Relaxed structures: Sr0.5Pb0.5TiO3/NaSbO3 on SrTiO3(001)

Each layer is strained to the substrate's lattice, and an alloy is one ordered cell. In a superlattice, the layers' middles were held while the interfaces relaxed.

A superlattice of the two layers (Na11O72Pb6Sb11Sr7Ti13), relaxed in r2SCAN:
120
Lattice="5.524 0 0 0 5.524 0 0 -0.0014 46.5891" pbc="T T T"
Sb 0.013 5.509 0.022
Ti 2.783 2.746 0.078
O 4.038 1.276 0.169
O 4.222 4.046 0.188
O 0.457 0.09 1.929
Na 5.513 2.631 1.865
O 2.377 2.816 1.907
Na 2.797 5.379 1.868
O 3.923 1.16 3.484
O 4.364 3.929 3.473
Sb 5.519 0 3.832
Sb 2.764 2.759 3.822
O 1.163 1.584 4.163
O 1.594 4.345 4.156
Na 2.715 0.186 5.719
O 3.255 2.643 5.729
Na 0.046 2.948 5.722
O 5.028 5.399 5.734
O 1.167 1.585 7.289
O 1.595 4.347 7.289
Sb 0 0 7.634
Sb 2.762 2.762 7.634
O 3.929 1.177 7.979
O 4.357 3.939 7.979
O 0.491 0.118 9.542
Na 5.479 2.575 9.542
O 2.271 2.88 9.542
Na 2.807 5.337 9.542
O 3.929 1.177 11.106
O 4.357 3.939 11.106
Sb 0 0 11.451
Sb 2.762 2.762 11.451
O 1.167 1.585 11.796
O 1.595 4.347 11.796
Na 2.717 0.187 13.359
O 3.253 2.644 13.359
Na 0.045 2.949 13.359
O 5.033 5.406 13.359
O 1.165 1.585 14.913
O 1.598 4.35 14.944
Sb 5.52 0.002 15.264
Sb 2.764 2.757 15.263
O 3.926 1.172 15.609
O 4.358 3.936 15.614
O 0.461 0.156 17.172
Na 5.495 2.582 17.171
O 2.29 2.828 17.171
Na 2.79 5.335 17.171
O 4.366 3.917 18.749
O 3.881 1.113 18.852
Sb 2.76 2.752 19.083
Sb 0.005 5.507 19.081
O 1.632 4.377 19.301
O 1.16 1.59 19.443
O 3.08 2.766 21.003
O 5.272 5.403 21.008
Sr 2.756 0.076 21.174
Na 5.521 2.871 21.232
O 1.369 1.349 22.864
O 1.408 4.127 22.887
Ti 5.512 0.11 22.988
Ti 2.767 2.856 22.997
O 4.103 1.31 23.087
O 4.125 4.126 23.137
O 2.643 2.724 24.939
Pb 0.007 2.93 24.913
O 0.124 5.463 24.94
Sr 2.769 0.071 24.957
O 4.074 4.169 26.843
Ti 0.021 0.099 26.909
O 4.168 1.369 26.87
Ti 2.759 2.83 26.905
O 1.462 1.266 26.973
O 1.331 4.06 26.958
Sr 2.774 0.031 28.874
O 2.801 2.763 28.876
Pb 5.519 2.855 28.871
O 5.487 5.464 28.874
Ti 0 -0.001 30.838
O 4.035 1.272 30.839
O 1.302 1.459 30.836
Ti 2.762 2.761 30.838
O 4.222 4.064 30.839
O 1.489 4.251 30.836
O 0.002 -0.001 32.807
Sr 2.762 -0.001 32.807
Pb 0 2.761 32.807
O 2.759 2.761 32.807
Ti 0 -0.001 34.775
O 1.489 1.272 34.777
O 4.222 1.459 34.774
Ti 2.762 2.761 34.775
O 1.302 4.063 34.777
O 4.035 4.251 34.774
Sr 2.762 -0.001 36.744
O 5.522 -0.001 36.744
Pb 0 2.761 36.744
O 2.765 2.761 36.744
O 4.001 1.282 38.735
O 1.254 1.479 38.675
Ti 2.829 2.743 38.728
O 4.171 4.098 38.747
O 1.446 4.261 38.684
Ti 0.062 5.508 38.69
O 0.071 0.031 40.688
Pb 0.143 2.719 40.672
O 2.608 2.76 40.668
Sr 2.811 5.503 40.672
O 4.07 4.193 42.546
O 4.088 1.366 42.552
Ti 0.042 5.513 42.605
O 1.348 1.374 42.74
Ti 2.867 2.76 42.694
O 1.346 4.165 42.729
Sr 2.772 0.017 44.57
Pb 0.12 2.763 44.585
O 2.89 2.761 44.606
O 5.301 5.519 44.631
O 1.315 1.446 46.329
O 1.468 4.211 46.332
